Relaxed structures from a DFT study of these cases:
- O in place of one Ir atom 0.3 Å below the Al/Ir-terminated IrAl(110) surface
- O in place of one Ir atom 2.3 Å below the Al/Ir-terminated IrAl(110) surface
- O in place of one Ir atom 4.4 Å below the Al/Ir-terminated IrAl(110) surface

They can include metastable forms, forms that only their symmetry keeps from distorting, and reference structures, such as a clean host or a free molecule. Many lattices were held, and may come from another functional. Learned potentials proposed many of the starting structures, and made any amorphous part.

A slab (24 Al, 23 Ir and 1 O atoms), relaxed in rev-vdW-DF2 with the first 16 atoms held:
48
Lattice="7.3646 0 0 -2.4549 6.9434 0 0 0 24.1" pbc="T T F"
Al 3.682 0 5.5
Ir 6.137 0.868 5.5
Al 1.227 1.736 5.5
Ir 3.682 2.604 5.5
Al -1.227 3.472 5.5
Ir 1.227 4.34 5.5
Al 3.682 5.207 5.5
Ir -1.227 6.075 5.5
Al 0 0 7.626
Ir 2.455 0.868 7.626
Al 4.91 1.736 7.626
Ir 0 2.604 7.626
Al 2.455 3.472 7.626
Ir 4.91 4.34 7.626
Al 0 5.207 7.626
Ir 2.455 6.075 7.626
Ir 6.141 0.868 9.749
Al 1.225 1.74 9.738
Ir 3.686 2.611 9.748
Al 6.133 3.475 9.74
Al 3.682 5.206 9.747
Ir -1.231 6.07 9.748
Al 1.232 6.939 9.741
Ir 1.227 4.341 9.753
Ir 2.453 0.871 11.838
Al 4.907 1.733 11.881
Ir -0.01 2.611 11.859
Al 2.448 3.479 11.901
Ir 4.908 4.337 11.871
Al -0.006 5.207 11.895
Ir 2.455 6.069 11.872
Al -2.446 6.927 11.89
Ir 6.149 0.851 13.923
Al 3.662 0.003 14.008
Al 1.199 1.743 13.982
Ir 3.703 2.621 13.965
Ir 1.198 4.33 13.982
Ir -1.237 6.031 13.988
Al 6.097 3.485 14.119
Al 3.744 5.156 14.141
Ir 2.368 0.93 15.991
Ir 2.428 6.057 15.996
Ir -0.118 2.497 16.076
Al 4.843 1.632 16.155
Al 2.473 3.519 16.171
Al 4.836 6.896 16.171
Al 0.034 5.368 16.348
O -0.601 4.019 17.273

A slab (24 Al, 23 Ir and 1 O atoms), relaxed in rev-vdW-DF2 with the first 16 atoms held:
48
Lattice="7.3646 0 0 -2.4549 6.9434 0 0 0 24.1" pbc="T T F"
Al 3.682 0 5.5
Ir 6.137 0.868 5.5
Al 1.227 1.736 5.5
Ir 3.682 2.604 5.5
Al -1.227 3.472 5.5
Ir 1.227 4.34 5.5
Al 3.682 5.207 5.5
Ir -1.227 6.075 5.5
Al 0 0 7.626
Ir 2.455 0.868 7.626
Al 4.91 1.736 7.626
Ir 0 2.604 7.626
Al 2.455 3.472 7.626
Ir 4.91 4.34 7.626
Al 0 5.207 7.626
Ir 2.455 6.075 7.626
Ir 6.132 0.863 9.744
Al 1.217 1.744 9.75
Ir 3.685 2.608 9.74
Al 6.133 3.472 9.75
Ir -1.23 6.07 9.742
Al 1.231 6.939 9.737
Ir 1.23 4.343 9.75
Al 3.688 5.198 9.756
Ir 2.469 0.872 11.824
Al 4.906 1.753 11.892
Ir -0.011 2.601 11.861
Al 2.456 3.466 11.901
Ir 4.906 4.333 11.871
Al -0.01 5.186 11.891
Ir 2.448 6.068 11.871
Al 4.904 6.942 11.866
Ir 6.124 0.885 13.924
Ir -1.264 6.067 13.905
Al 1.24 1.712 13.976
Ir 3.723 2.627 13.989
Ir 1.172 4.29 13.97
Al 1.209 6.926 14.001
Al 3.697 5.18 14.102
Al 5.989 3.621 14.508
Ir 2.429 0.83 16.02
Ir 2.419 6.018 16.015
Ir 0.131 2.33 16.086
Al 4.869 6.781 16.145
Al 4.888 1.571 16.165
Al 2.5 3.472 16.172
Al 0.025 5.287 16.241
O -1.22 3.993 16.408

A slab (24 Al, 23 Ir and 1 O atoms), relaxed in rev-vdW-DF2 with the first 16 atoms held:
48
Lattice="7.3646 0 0 -2.4549 6.9434 0 0 0 24.1" pbc="T T F"
Al 3.682 0 5.5
Ir 6.137 0.868 5.5
Al 1.227 1.736 5.5
Ir 3.682 2.604 5.5
Al -1.227 3.472 5.5
Ir 1.227 4.34 5.5
Al 3.682 5.207 5.5
Ir -1.227 6.075 5.5
Al 0 0 7.626
Ir 2.455 0.868 7.626
Al 4.91 1.736 7.626
Ir 0 2.604 7.626
Al 2.455 3.472 7.626
Ir 4.91 4.34 7.626
Al 0 5.207 7.626
Ir 2.455 6.075 7.626
Al 1.221 1.742 9.74
Ir 3.69 2.614 9.746
Al -1.228 3.475 9.748
Al 3.687 5.208 9.748
Ir -1.228 6.074 9.743
Al 1.236 6.939 9.74
Ir 6.138 0.867 9.752
Ir 1.227 4.339 9.752
Ir 2.455 0.866 11.824
Al 4.908 1.744 11.884
Ir -0.006 2.607 11.872
Al 2.465 3.472 11.884
Ir 4.92 4.352 11.875
Al -0.003 5.208 11.896
Ir 2.462 6.071 11.872
Al -2.452 6.94 11.896
Ir 6.13 0.871 13.947
Ir 1.235 4.332 13.947
Al 3.668 0 13.99
Al 1.235 1.72 13.989
Ir 3.686 2.607 13.958
Ir -1.251 6.04 13.984
Al 6.073 3.5 14.146
Al 3.733 5.154 14.146
Ir 2.376 0.753 15.996
Ir 0.063 2.61 16.003
Ir 2.444 6.134 16.004
Al 0.014 5.152 16.188
Al 4.856 6.936 16.188
Al 4.984 1.825 16.278
Al 2.519 3.568 16.278
O 3.495 2.333 17.168

A slab (24 Al, 23 Ir and 1 O atoms), relaxed in rev-vdW-DF2 with the first 16 atoms held:
48
Lattice="7.3646 0 0 -2.4549 6.9434 0 0 0 24.1" pbc="T T F"
Al 3.682 0 5.5
Ir 6.137 0.868 5.5
Al 1.227 1.736 5.5
Ir 3.682 2.604 5.5
Al -1.227 3.472 5.5
Ir 1.227 4.34 5.5
Al 3.682 5.207 5.5
Ir -1.227 6.075 5.5
Al 0 0 7.626
Ir 2.455 0.868 7.626
Al 4.91 1.736 7.626
Ir 0 2.604 7.626
Al 2.455 3.472 7.626
Ir 4.91 4.34 7.626
Al 0 5.207 7.626
Ir 2.455 6.075 7.626
Al 1.22 1.738 9.741
Al -1.223 3.467 9.75
Al 3.678 5.214 9.741
Ir -1.221 6.07 9.7
Al 1.233 6.94 9.75
Ir 6.124 0.877 9.758
Ir 3.681 2.604 9.758
Ir 1.236 4.333 9.761
Ir 2.442 0.864 11.831
Ir 4.908 4.353 11.831
Al -2.423 6.921 11.831
Ir -0.02 2.587 11.881
Al 0.011 5.199 11.87
Ir 2.463 6.099 11.881
Al 4.826 1.795 12.042
Al 2.504 3.437 11.976
Ir 6.37 0.703 13.948
Ir 1.219 4.345 13.934
Ir -1.185 6.045 13.928
Al 3.672 0.151 14.025
Al 1.356 1.785 14.016
O 4.627 1.937 14.047
Al 5.992 3.431 14.025
Al 3.679 5.07 14.016
Ir -0.036 2.595 15.986
Ir 2.451 6.113 15.987
Ir 2.397 0.855 16.075
Al 4.799 1.815 16.117
Ir 4.903 4.4 16.075
Al 7.341 0.017 16.242
Al 2.465 3.465 16.217
Al 0.03 5.187 16.153

A slab (24 Al, 23 Ir and 1 O atoms), relaxed in rev-vdW-DF2 with the first 16 atoms held:
48
Lattice="7.3646 0 0 -2.4549 6.9434 0 0 0 24.1" pbc="T T F"
Al 3.682 0 5.5
Ir 6.137 0.868 5.5
Al 1.227 1.736 5.5
Ir 3.682 2.604 5.5
Al -1.227 3.472 5.5
Ir 1.227 4.34 5.5
Al 3.682 5.207 5.5
Ir -1.227 6.075 5.5
Al 0 0 7.626
Ir 2.455 0.868 7.626
Al 4.91 1.736 7.626
Ir 0 2.604 7.626
Al 2.455 3.472 7.626
Ir 4.91 4.34 7.626
Al 0 5.207 7.626
Ir 2.455 6.075 7.626
Al 1.205 1.74 9.712
Ir -1.242 6.054 9.692
Al 1.239 6.924 9.712
Ir 6.118 0.878 9.764
Ir 3.677 2.596 9.795
Al 6.134 3.468 9.753
Ir 1.244 4.325 9.764
Al 3.68 5.203 9.753
Ir 2.352 0.722 11.693
Ir 0.036 2.585 11.88
Ir 4.928 4.366 11.873
Al 0.006 5.16 11.875
Ir 2.426 6.103 11.88
Al 4.863 6.932 11.875
Al 4.855 1.799 12.035
Al 2.534 3.441 12.035
O 3.205 1.927 13.23
Ir -1.201 6.112 13.933
Ir 6.206 0.873 13.958
Al 6.069 3.458 14.026
Ir 1.211 4.405 13.958
Al 3.693 5.137 14.026
Al 3.711 0.175 14.062
Al 1.385 1.821 14.062
Ir 0.021 2.615 16.009
Ir 4.926 4.36 16.044
Ir 2.46 6.098 16.009
Ir 2.442 0.849 16.116
Al 7.351 0.02 16.22
Al 0.025 5.201 16.22
Al 4.895 1.773 16.27
Al 2.497 3.469 16.27

A slab (24 Al, 23 Ir and 1 O atoms), relaxed in rev-vdW-DF2 with the first 16 atoms held:
48
Lattice="7.3646 0 0 -2.4549 6.9434 0 0 0 24.1" pbc="T T F"
Al 3.682 0 5.5
Ir 6.137 0.868 5.5
Al 1.227 1.736 5.5
Ir 3.682 2.604 5.5
Al -1.227 3.472 5.5
Ir 1.227 4.34 5.5
Al 3.682 5.207 5.5
Ir -1.227 6.075 5.5
Al 0 0 7.626
Ir 2.455 0.868 7.626
Al 4.91 1.736 7.626
Ir 0 2.604 7.626
Al 2.455 3.472 7.626
Ir 4.91 4.34 7.626
Al 0 5.207 7.626
Ir 2.455 6.075 7.626
Al 1.224 1.736 9.738
Al -1.223 3.472 9.738
Al 3.681 5.212 9.738
Ir -1.227 6.076 9.719
Al 1.229 6.94 9.738
Ir 6.127 0.875 9.761
Ir 3.683 2.604 9.766
Ir 1.238 4.333 9.761
Al 0.001 0 11.87
Ir 2.451 0.861 11.858
Ir 0.001 2.604 11.858
Ir 4.916 4.347 11.857
Al 0.001 5.208 11.87
Ir 2.456 6.076 11.858
Al 4.853 1.776 11.97
Al 2.512 3.432 11.97
Ir 6.142 0.865 13.926
Ir 1.224 4.343 13.926
Ir -1.227 6.076 13.944
Al 3.691 0.099 13.989
Al 1.318 1.777 13.989
Al 6.044 3.431 13.988
Al 3.675 5.106 13.988
Ir 2.404 0.795 16.002
Ir -0.002 2.606 15.969
Ir 4.962 4.413 16.002
Ir 2.457 6.075 15.97
Al -0.004 5.212 16.179
Al -2.45 6.941 16.179
Al 5.075 1.62 16.314
Al 2.291 3.588 16.313
O 3.672 2.589 16.893

A slab (24 Al, 23 Ir and 1 O atoms), relaxed in rev-vdW-DF2 with the first 16 atoms held:
48
Lattice="7.3646 0 0 -2.4549 6.9434 0 0 0 24.1" pbc="T T F"
Al 3.682 0 5.5
Ir 6.137 0.868 5.5
Al 1.227 1.736 5.5
Ir 3.682 2.604 5.5
Al -1.227 3.472 5.5
Ir 1.227 4.34 5.5
Al 3.682 5.207 5.5
Ir -1.227 6.075 5.5
Al 0 0 7.626
Ir 2.455 0.868 7.626
Al 4.91 1.736 7.626
Ir 0 2.604 7.626
Al 2.455 3.472 7.626
Ir 4.91 4.34 7.626
Al 0 5.207 7.626
Ir 2.455 6.075 7.626
Ir 3.688 2.623 9.71
Al -1.213 3.461 9.745
Al 3.708 5.189 9.711
Ir -1.244 6.063 9.71
Ir 6.121 0.848 9.761
Al 1.263 1.71 9.827
Ir 1.24 4.361 9.762
Al 3.605 0.054 9.876
Al 0.151 0.046 11.874
O 3.405 0.195 11.879
Al 4.773 1.692 11.877
Ir -0.01 2.61 11.853
Al 2.461 3.312 11.874
Ir 4.957 4.305 11.868
Al -0.006 5.35 11.876
Ir 2.691 5.907 11.855
Al 3.624 0.039 13.889
Ir 6.119 0.849 13.893
Al 1.248 1.72 13.926
Ir 1.238 4.361 13.893
Ir 3.691 2.635 13.986
Al -1.226 3.469 14.029
Ir -1.256 6.055 13.985
Al 3.713 5.184 14.062
Ir 2.461 0.863 15.96
Ir 0.019 2.59 15.987
Ir 2.425 6.096 15.983
Ir 4.92 4.333 16.115
Al 7.348 0.006 16.229
Al 4.93 1.725 16.225
Al 2.443 3.486 16.23
Al 0.017 5.192 16.225

A slab (24 Al, 23 Ir and 1 O atoms), relaxed in rev-vdW-DF2 with the first 16 atoms held:
48
Lattice="7.3646 0 0 -2.4549 6.9434 0 0 0 24.1" pbc="T T F"
Al 3.682 0 5.5
Ir 6.137 0.868 5.5
Al 1.227 1.736 5.5
Ir 3.682 2.604 5.5
Al -1.227 3.472 5.5
Ir 1.227 4.34 5.5
Al 3.682 5.207 5.5
Ir -1.227 6.075 5.5
Al 0 0 7.626
Ir 2.455 0.868 7.626
Al 4.91 1.736 7.626
Ir 0 2.604 7.626
Al 2.455 3.472 7.626
Ir 4.91 4.34 7.626
Al 0 5.207 7.626
Ir 2.455 6.075 7.626
Ir -1.326 5.936 9.601
Ir 3.709 2.642 9.734
Ir 6.172 0.858 9.764
Al 6.151 3.428 9.751
Ir 1.207 4.369 9.764
Al 3.636 5.205 9.751
Al 3.64 0.071 9.88
Al 1.309 1.719 9.881
O 2.001 0.226 11.078
Al 0.165 0.092 11.913
Al 4.825 1.724 11.886
Ir -0.015 2.674 11.881
Al 2.472 3.388 11.886
Ir 4.936 4.377 11.861
Al 0.033 5.393 11.913
Ir 2.526 6.084 11.881
Ir 6.16 0.894 13.925
Ir 1.245 4.369 13.925
Al 3.679 0.046 13.962
Al 1.273 1.747 13.962
Ir 3.705 2.634 13.964
Ir -1.224 6.079 14.011
Al -1.226 3.503 14.051
Al 3.712 5.219 14.051
Ir 2.468 0.886 15.999
Ir 0.032 2.618 16.013
Ir 2.459 6.109 16.013
Ir 4.915 4.345 16.108
Al 0.002 0.026 16.265
Al 4.937 1.748 16.251
Al 2.459 3.501 16.251
Al 0.026 5.218 16.265
